Relaxed structures from a DFT study of an adlayer of dmap on Al-terminated θ-CuAl2(001)

They can include metastable forms and reference structures, such as a clean host or a free molecule. Learned potentials proposed many of the starting structures, and made any amorphous part.

A slab (Al80C20Cu30H48N4O4), relaxed in rev-vdW-DF2 with the first 60 atoms held:
186
Lattice="13.5152 0 0 0 13.5152 0 0 0 27.5" pbc="T T F"
Al 2.275 0.068 6
Al 5.474 0.428 6
Al 13.447 2.275 6
Al 3.131 2.635 6
Al 7.681 2.771 6
Al 10.88 3.131 6
Al 5.338 4.978 6
Al 8.537 5.338 6
Al 13.087 5.474 6
Al 2.771 5.834 6
Al 10.744 7.681 6
Al 0.428 8.041 6
Al 4.978 8.177 6
Al 8.177 8.537 6
Al 2.635 10.384 6
Al 5.834 10.744 6
Al 10.384 10.88 6
Al 0.068 11.24 6
Al 8.041 13.087 6
Al 11.24 13.447 6
Cu 0 0 7.218
Cu 9.461 1.352 7.218
Cu 5.406 2.703 7.218
Cu 1.352 4.055 7.218
Cu 10.812 5.406 7.218
Cu 6.758 6.758 7.218
Cu 2.703 8.109 7.218
Cu 12.164 9.461 7.218
Cu 8.109 10.812 7.218
Cu 4.055 12.164 7.218
Al 3.987 0.924 8.435
Al 7.186 1.284 8.435
Al 11.736 1.419 8.435
Al 1.419 1.779 8.435
Al 9.393 3.627 8.435
Al 12.591 3.987 8.435
Al 3.627 4.122 8.435
Al 6.826 4.482 8.435
Al 1.284 6.33 8.435
Al 4.482 6.69 8.435
Al 9.033 6.826 8.435
Al 12.232 7.186 8.435
Al 6.69 9.033 8.435
Al 9.889 9.393 8.435
Al 0.924 9.529 8.435
Al 4.122 9.889 8.435
Al 12.096 11.736 8.435
Al 1.779 12.096 8.435
Al 6.33 12.232 8.435
Al 9.529 12.591 8.435
Cu 0 0 9.653
Cu 9.461 1.352 9.653
Cu 5.406 2.703 9.653
Cu 1.352 4.055 9.653
Cu 10.812 5.406 9.653
Cu 6.758 6.758 9.653
Cu 2.703 8.109 9.653
Cu 12.164 9.461 9.653
Cu 8.109 10.812 9.653
Cu 4.055 12.164 9.653
Al 8.514 5.272 10.721
Al 5.794 10.704 10.746
Al 10.413 10.941 10.702
Al 2.249 0.03 10.848
Al 5.516 0.431 10.787
Al 13.46 2.254 10.811
Al 3.096 2.583 10.755
Al 7.679 2.712 10.822
Al 10.93 3.1 10.773
Al 5.309 4.984 10.772
Al 13.126 5.487 10.788
Al 2.743 5.839 10.811
Al 10.698 7.726 10.793
Al 0.457 8.026 10.776
Al 4.958 8.192 10.792
Al 8.193 8.566 10.839
Al 2.606 10.406 10.753
Al 8.057 13.106 10.834
Al 11.257 13.441 10.79
Al 0.057 11.25 10.855
Cu 1.354 4.099 12.148
Cu 10.876 5.449 12.12
Cu 6.803 6.83 12.119
Cu 2.691 8.04 12.144
Cu 12.23 9.473 12.135
Cu 8.108 10.826 12.129
Cu 4.036 12.219 12.148
Cu 9.449 1.339 12.164
Cu 5.501 2.657 12.158
Cu 0.012 13.437 12.177
Al 12.465 7.156 12.836
Al 1.066 9.707 12.948
Al 6.359 12.366 12.866
Al 3.837 1.038 12.959
Al 9.398 3.712 12.953
Al 12.557 3.816 13.001
Al 3.701 4.098 12.962
Al 6.898 4.548 13.014
Al 4.551 6.607 13.012
Al 9.078 6.86 12.974
Al 6.457 9.153 12.985
Al 10.006 9.581 13.039
Al 9.803 12.498 12.977
Al 11.736 1.34 13.113
Al 1.345 1.816 13.132
Al 3.973 9.959 13.13
Al 1.846 12.192 13.401
Al 7.409 1.737 13.511
Al 1.811 6.134 13.521
Al 12.289 11.625 13.484
O 6.805 0.039 14.243
O 0.094 6.685 14.235
O 9.534 8.201 14.28
H 7.917 9.098 15.225
O 12.653 11.387 15.209
H 0.427 0.387 15.527
H 7.918 6.568 15.475
H 11.202 6.921 15.458
C 8.831 8.535 15.51
C 13.343 6.739 15.646
H 6.176 11.242 15.593
H 3.92 12.681 15.634
H 2.936 0.656 15.729
N 7.643 2.106 15.719
H 9.735 2.435 15.746
H 11.768 5.246 15.67
N 2.194 6.061 15.725
H 3.704 7.533 15.681
H 2.059 8.18 15.73
H 7.93 11.552 15.69
N 1.846 12.359 15.694
C 6.723 13.344 15.664
H 5.519 2.262 15.829
H 6.399 3.801 15.821
H 8.733 3.915 15.751
H 4.104 5.169 15.779
H 10.004 10.337 15.833
H 11.494 0.271 15.903
H 2.74 4.026 15.897
H 1.146 10.382 15.943
H 2.925 10.567 15.923
H 5.717 0.145 15.999
H 8.771 0.364 15.998
C 11.933 6.291 15.981
H 13.477 7.788 15.978
C 6.945 11.892 16.045
C 8.818 2.893 16.147
H 0.581 4.779 16.077
C 2.709 7.389 16.124
C 3.033 13.139 16.094
C 6.415 2.771 16.209
C 3.109 5.012 16.216
C 8.422 7.239 16.215
C 0.627 13.054 16.207
C 7.77 0.739 16.273
C 0.852 5.827 16.297
H 6.13 8.577 16.276
C 1.982 11.008 16.279
C 12.891 12.171 16.336
C 9.722 9.417 16.37
H 5.734 6.854 16.504
H 9.333 6.724 16.556
H 10.653 8.891 16.634
C 11.698 13.061 16.71
H 10.803 12.437 16.847
C 6.194 7.744 16.992
H 11.762 6.38 17.067
H 6.895 11.774 17.14
H 2.772 7.465 17.227
H 13.058 11.48 17.193
H 3.142 13.139 17.198
H 0.855 13.469 17.21
H 6.4 2.79 17.317
H 8.872 2.924 17.252
H 3.17 5.048 17.322
H 9.191 9.685 17.295
H 7.688 0.759 17.377
H 0.865 5.968 17.396
N 7.574 7.487 17.378
H 2.001 11.068 17.385
H 11.888 0.1 17.644
H 7.244 5.431 17.903
H 5.599 8.003 17.882
C 7.635 6.386 18.327
H 8.675 6.221 18.646
H 7.034 6.63 19.216

A slab (Al80C20Cu30H48N4O4), relaxed in rev-vdW-DF2 with the first 60 atoms held:
186
Lattice="13.5152 0 0 0 13.5152 0 0 0 27.5" pbc="T T F"
Al 2.275 0.068 6
Al 5.474 0.428 6
Al 13.447 2.275 6
Al 3.131 2.635 6
Al 7.681 2.771 6
Al 10.88 3.131 6
Al 5.338 4.978 6
Al 8.537 5.338 6
Al 13.087 5.474 6
Al 2.771 5.834 6
Al 10.744 7.681 6
Al 0.428 8.041 6
Al 4.978 8.177 6
Al 8.177 8.537 6
Al 2.635 10.384 6
Al 5.834 10.744 6
Al 10.384 10.88 6
Al 0.068 11.24 6
Al 8.041 13.087 6
Al 11.24 13.447 6
Cu 0 0 7.218
Cu 9.461 1.352 7.218
Cu 5.406 2.703 7.218
Cu 1.352 4.055 7.218
Cu 10.812 5.406 7.218
Cu 6.758 6.758 7.218
Cu 2.703 8.109 7.218
Cu 12.164 9.461 7.218
Cu 8.109 10.812 7.218
Cu 4.055 12.164 7.218
Al 3.987 0.924 8.435
Al 7.186 1.284 8.435
Al 11.736 1.419 8.435
Al 1.419 1.779 8.435
Al 9.393 3.627 8.435
Al 12.591 3.987 8.435
Al 3.627 4.122 8.435
Al 6.826 4.482 8.435
Al 1.284 6.33 8.435
Al 4.482 6.69 8.435
Al 9.033 6.826 8.435
Al 12.232 7.186 8.435
Al 6.69 9.033 8.435
Al 9.889 9.393 8.435
Al 0.924 9.529 8.435
Al 4.122 9.889 8.435
Al 12.096 11.736 8.435
Al 1.779 12.096 8.435
Al 6.33 12.232 8.435
Al 9.529 12.591 8.435
Cu 0 0 9.653
Cu 9.461 1.352 9.653
Cu 5.406 2.703 9.653
Cu 1.352 4.055 9.653
Cu 10.812 5.406 9.653
Cu 6.758 6.758 9.653
Cu 2.703 8.109 9.653
Cu 12.164 9.461 9.653
Cu 8.109 10.812 9.653
Cu 4.055 12.164 9.653
Al 8.513 5.27 10.72
Al 5.795 10.704 10.746
Al 10.414 10.94 10.702
Al 2.249 0.031 10.847
Al 5.517 0.431 10.788
Al 13.46 2.254 10.81
Al 3.096 2.585 10.755
Al 7.679 2.711 10.823
Al 10.93 3.099 10.773
Al 5.309 4.983 10.773
Al 13.126 5.488 10.788
Al 2.743 5.839 10.812
Al 10.698 7.726 10.792
Al 0.457 8.026 10.778
Al 4.959 8.191 10.793
Al 8.194 8.565 10.839
Al 2.606 10.406 10.753
Al 8.058 13.105 10.835
Al 11.257 13.441 10.79
Al 0.058 11.25 10.854
Cu 1.354 4.1 12.148
Cu 10.876 5.446 12.118
Cu 6.803 6.829 12.118
Cu 2.691 8.04 12.145
Cu 12.232 9.473 12.136
Cu 8.111 10.824 12.13
Cu 4.038 12.219 12.146
Cu 9.448 1.337 12.165
Cu 5.501 2.657 12.158
Cu 0.013 13.437 12.177
Al 12.462 7.155 12.836
Al 1.068 9.709 12.949
Al 6.361 12.363 12.868
Al 3.837 1.037 12.958
Al 9.396 3.711 12.952
Al 12.556 3.813 12.997
Al 3.699 4.097 12.966
Al 6.896 4.548 13.016
Al 4.551 6.608 13.013
Al 9.078 6.857 12.972
Al 6.46 9.151 12.986
Al 10.009 9.577 13.04
Al 9.809 12.496 12.977
Al 11.736 1.337 13.115
Al 1.346 1.817 13.131
Al 3.977 9.959 13.128
Al 1.85 12.195 13.401
Al 7.405 1.734 13.512
Al 1.808 6.137 13.523
Al 12.295 11.625 13.488
O 6.803 0.034 14.248
O 0.086 6.679 14.237
O 9.537 8.194 14.28
H 7.936 9.108 15.233
O 12.665 11.389 15.211
H 0.436 0.39 15.528
H 7.894 6.575 15.457
H 11.182 6.849 15.451
C 8.84 8.526 15.513
C 13.326 6.713 15.648
H 6.257 11.211 15.592
H 3.933 12.698 15.625
H 2.943 0.668 15.725
N 7.638 2.102 15.717
H 9.721 2.476 15.746
H 11.784 5.186 15.654
N 2.189 6.075 15.727
H 3.671 7.576 15.682
H 2.013 8.19 15.724
H 8.006 11.56 15.652
N 1.86 12.366 15.692
C 6.758 13.323 15.668
H 5.51 2.209 15.826
H 6.356 3.767 15.827
H 8.688 3.934 15.753
H 4.115 5.217 15.786
H 11.506 0.27 15.915
H 2.772 4.051 15.909
H 10.053 10.299 15.855
H 1.167 10.388 15.945
H 2.946 10.578 15.918
H 5.754 0.097 16.029
H 8.802 0.381 15.973
C 11.925 6.232 15.972
H 13.438 7.761 15.99
C 7.022 11.874 16.032
C 8.795 2.914 16.147
H 0.599 4.764 16.072
C 2.678 7.414 16.123
C 3.045 13.151 16.089
C 6.395 2.737 16.21
C 3.123 5.045 16.224
C 8.408 7.23 16.204
C 0.64 13.058 16.207
C 7.798 0.736 16.264
C 0.851 5.816 16.295
H 6.146 8.625 16.285
C 2.002 11.017 16.277
C 12.906 12.171 16.339
C 9.747 9.381 16.383
H 9.309 6.697 16.543
H 5.715 6.905 16.467
H 10.663 8.831 16.648
C 11.713 13.057 16.719
H 10.819 12.431 16.855
C 6.189 7.774 16.98
H 11.747 6.309 17.058
H 6.999 11.747 17.127
H 2.736 7.494 17.226
H 13.078 11.479 17.194
H 3.158 13.15 17.192
H 0.869 13.472 17.211
H 6.378 2.749 17.317
H 8.846 2.944 17.253
H 3.183 5.089 17.329
H 9.219 9.655 17.309
H 7.73 0.75 17.37
H 0.86 5.953 17.395
N 7.561 7.478 17.368
H 2.025 11.078 17.383
H 11.904 0.094 17.654
H 7.18 5.42 17.849
H 5.593 8.022 17.872
C 7.59 6.357 18.295
H 8.623 6.161 18.616
H 6.989 6.597 19.185

A slab (Al80C20Cu30H48N4O4), relaxed in rev-vdW-DF2 with the first 60 atoms held:
186
Lattice="13.5152 0 0 0 13.5152 0 0 0 27.5" pbc="T T F"
Al 2.275 0.068 6
Al 5.474 0.428 6
Al 13.447 2.275 6
Al 3.131 2.635 6
Al 7.681 2.771 6
Al 10.88 3.131 6
Al 5.338 4.978 6
Al 8.537 5.338 6
Al 13.087 5.474 6
Al 2.771 5.834 6
Al 10.744 7.681 6
Al 0.428 8.041 6
Al 4.978 8.177 6
Al 8.177 8.537 6
Al 2.635 10.384 6
Al 5.834 10.744 6
Al 10.384 10.88 6
Al 0.068 11.24 6
Al 8.041 13.087 6
Al 11.24 13.447 6
Cu 0 0 7.218
Cu 9.461 1.352 7.218
Cu 5.406 2.703 7.218
Cu 1.352 4.055 7.218
Cu 10.812 5.406 7.218
Cu 6.758 6.758 7.218
Cu 2.703 8.109 7.218
Cu 12.164 9.461 7.218
Cu 8.109 10.812 7.218
Cu 4.055 12.164 7.218
Al 3.987 0.924 8.435
Al 7.186 1.284 8.435
Al 11.736 1.419 8.435
Al 1.419 1.779 8.435
Al 9.393 3.627 8.435
Al 12.591 3.987 8.435
Al 3.627 4.122 8.435
Al 6.826 4.482 8.435
Al 1.284 6.33 8.435
Al 4.482 6.69 8.435
Al 9.033 6.826 8.435
Al 12.232 7.186 8.435
Al 6.69 9.033 8.435
Al 9.889 9.393 8.435
Al 0.924 9.529 8.435
Al 4.122 9.889 8.435
Al 12.096 11.736 8.435
Al 1.779 12.096 8.435
Al 6.33 12.232 8.435
Al 9.529 12.591 8.435
Cu 0 0 9.653
Cu 9.461 1.352 9.653
Cu 5.406 2.703 9.653
Cu 1.352 4.055 9.653
Cu 10.812 5.406 9.653
Cu 6.758 6.758 9.653
Cu 2.703 8.109 9.653
Cu 12.164 9.461 9.653
Cu 8.109 10.812 9.653
Cu 4.055 12.164 9.653
Al 10.96 3.13 10.705
Al 5.257 5 10.709
Al 8.233 8.537 10.738
Al 0.17 11.203 10.685
Al 7.965 13.116 10.724
Al 2.291 0.134 10.758
Al 5.444 0.441 10.828
Al 3.121 2.638 10.794
Al 7.694 2.782 10.85
Al 8.547 5.326 10.843
Al 13.097 5.447 10.835
Al 2.746 5.835 10.813
Al 10.733 7.695 10.785
Al 0.442 8.006 10.781
Al 4.968 8.218 10.787
Al 2.716 10.369 10.831
Al 5.814 10.756 10.811
Al 10.373 10.902 10.847
Al 11.222 13.455 10.849
Al 13.505 2.305 10.851
Cu 13.506 0.121 12.112
Cu 9.453 1.396 12.144
Cu 5.447 2.666 12.132
Cu 6.743 6.791 12.098
Cu 12.132 9.495 12.107
Cu 1.347 4.04 12.17
Cu 10.846 5.445 12.163
Cu 2.758 8.166 12.163
Cu 8.117 10.794 12.173
Cu 4.046 12.16 12.165
Al 6.763 4.53 12.909
Al 6.524 9.078 12.854
Al 12.169 11.787 12.894
Al 1.676 12.119 12.932
Al 3.772 1.002 12.991
Al 11.781 1.739 12.952
Al 4.437 6.524 13.003
Al 9.053 7.046 12.976
Al 12.373 7.207 12.954
Al 0.882 9.589 13.014
Al 6.37 12.407 13.002
Al 9.427 12.655 13.014
Al 9.524 3.651 13.051
Al 3.632 4.031 13.124
Al 1.325 6.362 13.081
Al 7.239 1.325 13.265
Al 9.954 9.45 13.269
Al 12.693 4.186 13.409
Al 1.286 1.837 13.457
Al 3.624 10.114 13.504
O 8.063 4.155 14.222
O 5.273 9.411 14.229
O 10.866 12.223 14.213
O 0.809 1.782 15.174
H 1.528 4.467 15.512
H 6.638 10.208 15.545
H 12.377 10.444 15.477
H 5.409 2.633 15.595
C 7.728 4.137 15.619
H 11.94 8.227 15.556
C 5.683 9.653 15.582
N 10.435 9.683 15.607
C 11.035 12.116 15.637
H 5.337 0.868 15.675
N 7.287 1.652 15.653
H 6.636 4.31 15.689
N 12.958 4.318 15.733
H 11.669 5.968 15.735
H 10.274 7.592 15.672
N 3.292 10.39 15.691
H 1.441 11.401 15.737
H 2.868 12.468 15.67
H 13.052 12.947 15.683
H 11.754 0.61 15.82
H 8.245 6.214 15.838
H 13.401 6.381 15.775
H 6.662 7.745 15.761
H 3.159 8.263 15.777
H 7.323 13.066 15.78
H 8.912 0.359 15.906
H 10.965 3.726 15.947
H 1.622 9.128 15.899
H 8.663 10.813 15.863
H 4.933 11.636 15.914
H 12.146 2.399 15.985
H 9.136 2.566 15.976
H 3.244 2.761 15.983
C 10.957 8.378 16.025
H 8.496 9.051 16.03
C 11.431 10.698 15.992
C 5.874 1.751 16.053
C 2.465 11.542 16.108
H 10.062 12.342 16.102
C 12.061 13.119 16.13
C 7.856 0.416 16.204
C 8.075 2.777 16.196
C 0.817 3.989 16.211
C 12.641 5.688 16.161
C 2.676 9.147 16.212
C 4.663 10.607 16.206
C 1.123 2.492 16.33
C 11.952 3.421 16.319
C 5.918 8.337 16.315
C 9.141 9.908 16.261
H 9.518 5.108 16.403
C 8.431 5.265 16.363
H 5.01 7.725 16.392
H 2.824 1.255 16.839
C 2.585 2.325 16.75
H 11.061 8.329 17.129
H 11.61 10.642 17.088
H 5.779 1.802 17.157
H 0.499 2.084 17.158
H 0.958 4.448 17.211
H 2.455 11.625 17.213
H 12.145 13.091 17.229
H 7.785 0.405 17.311
H 7.957 2.807 17.301
H 12.599 5.75 17.268
H 6.303 8.527 17.331
H 2.74 9.115 17.316
H 4.679 10.539 17.311
H 11.96 3.478 17.426
H 8.049 5.348 17.393
H 9.256 9.994 17.362
H 2.788 2.816 17.717

A slab (Al80C20Cu30H48N4O4), relaxed in rev-vdW-DF2 with the first 60 atoms held:
186
Lattice="13.5152 0 0 0 13.5152 0 0 0 27.5" pbc="T T F"
Al 2.275 0.068 6
Al 5.474 0.428 6
Al 13.447 2.275 6
Al 3.131 2.635 6
Al 7.681 2.771 6
Al 10.88 3.131 6
Al 5.338 4.978 6
Al 8.537 5.338 6
Al 13.087 5.474 6
Al 2.771 5.834 6
Al 10.744 7.681 6
Al 0.428 8.041 6
Al 4.978 8.177 6
Al 8.177 8.537 6
Al 2.635 10.384 6
Al 5.834 10.744 6
Al 10.384 10.88 6
Al 0.068 11.24 6
Al 8.041 13.087 6
Al 11.24 13.447 6
Cu 0 0 7.218
Cu 9.461 1.352 7.218
Cu 5.406 2.703 7.218
Cu 1.352 4.055 7.218
Cu 10.812 5.406 7.218
Cu 6.758 6.758 7.218
Cu 2.703 8.109 7.218
Cu 12.164 9.461 7.218
Cu 8.109 10.812 7.218
Cu 4.055 12.164 7.218
Al 3.987 0.924 8.435
Al 7.186 1.284 8.435
Al 11.736 1.419 8.435
Al 1.419 1.779 8.435
Al 9.393 3.627 8.435
Al 12.591 3.987 8.435
Al 3.627 4.122 8.435
Al 6.826 4.482 8.435
Al 1.284 6.33 8.435
Al 4.482 6.69 8.435
Al 9.033 6.826 8.435
Al 12.232 7.186 8.435
Al 6.69 9.033 8.435
Al 9.889 9.393 8.435
Al 0.924 9.529 8.435
Al 4.122 9.889 8.435
Al 12.096 11.736 8.435
Al 1.779 12.096 8.435
Al 6.33 12.232 8.435
Al 9.529 12.591 8.435
Cu 0 0 9.653
Cu 9.461 1.352 9.653
Cu 5.406 2.703 9.653
Cu 1.352 4.055 9.653
Cu 10.812 5.406 9.653
Cu 6.758 6.758 9.653
Cu 2.703 8.109 9.653
Cu 12.164 9.461 9.653
Cu 8.109 10.812 9.653
Cu 4.055 12.164 9.653
Al 10.934 3.144 10.723
Al 5.23 5.014 10.675
Al 8.267 8.529 10.731
Al 0.167 11.186 10.688
Al 7.982 13.112 10.72
Al 2.286 0.105 10.789
Al 5.468 0.424 10.798
Al 13.463 2.315 10.769
Al 3.123 2.626 10.798
Al 8.555 5.332 10.845
Al 13.108 5.467 10.8
Al 10.778 7.679 10.83
Al 0.445 8.001 10.756
Al 4.97 8.22 10.776
Al 2.718 10.347 10.845
Al 5.813 10.75 10.804
Al 10.377 10.896 10.843
Al 7.703 2.786 10.858
Al 2.7 5.873 10.884
Al 11.215 13.457 10.865
Cu 13.482 0.074 12.1
Cu 5.463 2.642 12.12
Cu 6.79 6.803 12.082
Cu 12.141 9.468 12.112
Cu 9.483 1.422 12.169
Cu 1.383 4.109 12.154
Cu 10.881 5.442 12.18
Cu 2.745 8.114 12.19
Cu 8.125 10.792 12.167
Cu 4.036 12.134 12.173
Al 6.53 9.081 12.836
Al 6.721 4.547 12.912
Al 12.557 7.144 12.939
Al 12.139 11.756 12.906
Al 1.638 12.037 12.925
Al 3.894 0.946 13.034
Al 11.861 1.801 12.951
Al 3.707 4.084 13.04
Al 4.521 6.553 12.975
Al 9.083 7.037 12.989
Al 6.372 12.4 12.991
Al 9.394 12.674 13.021
Al 1.422 1.81 13.087
Al 9.488 3.689 13.053
Al 0.873 9.495 13.059
Al 7.244 1.318 13.273
Al 9.96 9.45 13.266
Al 12.795 4.269 13.427
Al 1.542 6.288 13.492
Al 3.617 10.085 13.519
O 8.016 4.153 14.226
O 5.282 9.399 14.217
O 10.82 12.224 14.21
O 1.859 6.314 15.243
H 1.54 3.534 15.422
H 5.342 2.727 15.531
H 12.09 8.315 15.472
H 6.68 10.187 15.504
H 12.375 10.55 15.521
C 7.726 4.149 15.633
H 10.478 7.563 15.604
C 5.715 9.651 15.562
N 10.484 9.662 15.611
C 10.918 12.126 15.638
H 2.955 12.512 15.644
H 5.206 0.972 15.707
N 7.187 1.678 15.669
N 13.133 4.334 15.746
H 6.649 4.385 15.739
N 3.336 10.425 15.696
H 1.507 11.473 15.743
H 8.424 6.179 15.836
H 6.659 7.722 15.752
H 3.135 8.296 15.822
H 7.127 13.093 15.829
H 12.841 13.127 15.766
H 11.426 0.679 15.882
H 12.906 2.248 15.877
H 11.379 3.157 15.858
H 11.483 5.603 15.916
H 5 11.649 15.874
H 8.741 0.314 16.006
C 5.772 1.855 16.041
H 9.073 2.526 15.973
H 3.78 4.56 15.985
H 13.062 6.424 15.955
C 11.111 8.384 15.97
H 8.59 8.889 16.016
H 1.642 9.206 15.977
H 8.656 10.665 15.977
C 11.403 10.741 16.014
H 9.905 12.272 16.047
C 2.538 11.601 16.101
C 8.021 2.773 16.202
C 12.409 3.154 16.245
C 1.045 4.183 16.168
C 4.718 10.629 16.186
C 11.825 13.216 16.184
C 7.679 0.426 16.261
C 12.509 5.544 16.301
C 5.933 8.338 16.306
C 2.706 9.206 16.256
C 9.192 9.763 16.299
H 9.595 4.954 16.39
C 8.527 5.217 16.362
C 1.843 5.475 16.355
H 5.009 7.754 16.395
C 3.264 5.098 16.797
H 3.84 6.01 17.014
H 5.665 1.967 17.14
H 1.062 3.65 17.14
H 11.243 8.305 17.069
H 11.564 10.698 17.114
H 1.381 6.033 17.203
H 2.542 11.701 17.203
H 7.914 2.809 17.308
H 6.33 8.53 17.317
H 4.749 10.577 17.292
H 11.877 13.174 17.284
H 7.566 0.438 17.364
H 12.398 3.15 17.355
H 8.168 5.335 17.397
H 12.485 5.515 17.409
H 2.802 9.192 17.359
H 9.324 9.778 17.401
H 3.254 4.469 17.703

A slab (Al80C25Cu30H60N5O5), relaxed in rev-vdW-DF2 with the first 60 atoms held:
205
Lattice="13.5152 0 0 0 13.5152 0 0 0 27.5" pbc="T T F"
Al 2.275 0.068 6
Al 5.474 0.428 6
Al 13.447 2.275 6
Al 3.131 2.635 6
Al 7.681 2.771 6
Al 10.88 3.131 6
Al 5.338 4.978 6
Al 8.537 5.338 6
Al 13.087 5.474 6
Al 2.771 5.834 6
Al 10.744 7.681 6
Al 0.428 8.041 6
Al 4.978 8.177 6
Al 8.177 8.537 6
Al 2.635 10.384 6
Al 5.834 10.744 6
Al 10.384 10.88 6
Al 0.068 11.24 6
Al 8.041 13.087 6
Al 11.24 13.447 6
Cu 0 0 7.218
Cu 9.461 1.352 7.218
Cu 5.406 2.703 7.218
Cu 1.352 4.055 7.218
Cu 10.812 5.406 7.218
Cu 6.758 6.758 7.218
Cu 2.703 8.109 7.218
Cu 12.164 9.461 7.218
Cu 8.109 10.812 7.218
Cu 4.055 12.164 7.218
Al 3.987 0.924 8.435
Al 7.186 1.284 8.435
Al 11.736 1.419 8.435
Al 1.419 1.779 8.435
Al 9.393 3.627 8.435
Al 12.591 3.987 8.435
Al 3.627 4.122 8.435
Al 6.826 4.482 8.435
Al 1.284 6.33 8.435
Al 4.482 6.69 8.435
Al 9.033 6.826 8.435
Al 12.232 7.186 8.435
Al 6.69 9.033 8.435
Al 9.889 9.393 8.435
Al 0.924 9.529 8.435
Al 4.122 9.889 8.435
Al 12.096 11.736 8.435
Al 1.779 12.096 8.435
Al 6.33 12.232 8.435
Al 9.529 12.591 8.435
Cu 0 0 9.653
Cu 9.461 1.352 9.653
Cu 5.406 2.703 9.653
Cu 1.352 4.055 9.653
Cu 10.812 5.406 9.653
Cu 6.758 6.758 9.653
Cu 2.703 8.109 9.653
Cu 12.164 9.461 9.653
Cu 8.109 10.812 9.653
Cu 4.055 12.164 9.653
Al 3.091 2.605 10.719
Al 10.959 3.084 10.75
Al 8.514 5.262 10.714
Al 2.564 10.433 10.708
Al 5.81 10.703 10.717
Al 10.419 10.933 10.703
Al 2.251 0.056 10.79
Al 5.493 0.444 10.836
Al 7.665 2.706 10.821
Al 5.278 4.979 10.765
Al 13.124 5.475 10.789
Al 2.708 5.833 10.837
Al 10.704 7.726 10.797
Al 0.456 8.031 10.786
Al 4.965 8.188 10.778
Al 8.2 8.564 10.834
Al 8.044 13.1 10.841
Al 11.257 13.442 10.771
Al 0.001 2.233 10.902
Al 0.027 11.274 10.862
Cu 10.853 5.458 12.109
Cu 6.799 6.823 12.11
Cu 2.694 8.059 12.141
Cu 8.145 10.83 12.129
Cu 4.035 12.262 12.127
Cu 9.407 1.316 12.167
Cu 5.453 2.656 12.157
Cu 1.319 4.051 12.215
Cu 12.252 9.473 12.16
Cu 0.032 13.478 12.21
Al 12.472 7.138 12.837
Al 3.606 1.131 12.92
Al 1.106 9.793 12.931
Al 6.352 12.315 12.879
Al 9.406 3.679 12.955
Al 12.473 3.832 12.992
Al 3.656 4.072 13.011
Al 6.897 4.533 12.98
Al 4.549 6.585 12.981
Al 9.064 6.844 12.974
Al 6.51 9.149 12.985
Al 10.019 9.549 13.047
Al 4.068 9.963 12.966
Al 9.883 12.477 12.975
Al 11.674 1.335 13.105
Al 1.934 12.3 13.439
Al 7.332 1.71 13.496
Al 1.843 6.161 13.541
Al 1.053 1.864 13.589
Al 12.392 11.631 13.568
O 0.117 6.671 14.229
O 9.516 8.17 14.29
O 6.774 13.512 14.252
H 7.901 9.093 15.202
O 0.702 1.72 15.329
O 12.616 11.565 15.33
H 7.686 6.635 15.428
H 4.038 0.027 15.46
H 11.252 7.004 15.479
H 3.717 7.869 15.492
C 8.787 8.498 15.508
H 4.19 11.227 15.483
C 13.401 6.905 15.63
H 2.036 8.421 15.606
H 2.742 10.208 15.601
H 6.678 11.102 15.576
H 8.354 11.712 15.576
H 5.293 1.945 15.682
N 7.419 2.135 15.671
H 5.912 3.603 15.724
H 8.202 4.096 15.724
N 2.283 6.335 15.735
H 0.678 10.279 15.671
N 2.374 12.287 15.675
C 6.846 13.26 15.668
H 9.42 2.796 15.807
H 11.882 5.372 15.812
H 4.237 5.56 15.836
H 13.494 7.993 15.816
H 8.803 0.589 15.95
H 2.53 0.861 15.941
H 10.104 10.191 15.895
H 2.946 4.347 15.994
C 12.014 6.443 16.036
C 2.76 7.702 16.008
C 3.216 11.117 15.981
C 7.349 11.869 15.997
H 11.574 1.937 16.089
C 6.077 2.585 16.108
C 8.421 3.106 16.146
H 13.402 3.459 16.056
H 5.835 13.381 16.091
C 3.14 13.48 16.09
C 7.76 0.811 16.238
C 8.325 7.192 16.159
C 0.127 11.113 16.169
H 0.737 5.058 16.308
C 3.251 5.364 16.277
H 0.617 13.199 16.325
C 0.149 2.434 16.402
C 0.965 6.132 16.37
H 9.216 6.573 16.358
C 9.675 9.322 16.422
C 1.126 12.242 16.492
H 5.664 7.367 16.597
H 6.402 8.985 16.739
H 10.504 8.707 16.799
H 12.528 0.664 16.872
C 12.359 1.751 16.864
H 11.855 6.611 17.114
H 2.882 7.861 17.097
H 3.368 11.033 17.076
H 7.39 11.735 17.091
H 6.01 2.585 17.213
H 2.136 2.838 17.171
C 6.319 8.006 17.231
H 12.316 9.78 17.244
H 3.434 13.388 17.156
H 7.693 0.833 17.343
H 8.404 3.152 17.251
H 9.1 9.676 17.289
H 3.304 5.448 17.38
H 0.996 6.424 17.439
N 7.631 7.405 17.427
C 13.042 10.572 17.468
C 1.158 2.517 17.554
H 10.697 3.808 17.615
H 6.869 5.41 17.645
H 1.441 12.187 17.555
H 1.28 1.529 18.023
H 12.381 4.196 18.049
H 12.513 11.375 18.008
H 0.308 10.162 18.129
H 9.955 1.29 18.161
N 11.93 2.145 18.204
C 7.506 6.16 18.169
H 5.83 8.151 18.207
H 0.837 3.214 18.341
C 11.535 3.539 18.297
H 8.5 5.715 18.326
H 11.276 0.218 18.706
C 10.91 1.256 18.732
H 7.055 6.359 19.153
H 11.223 3.767 19.328
H 10.69 1.521 19.777
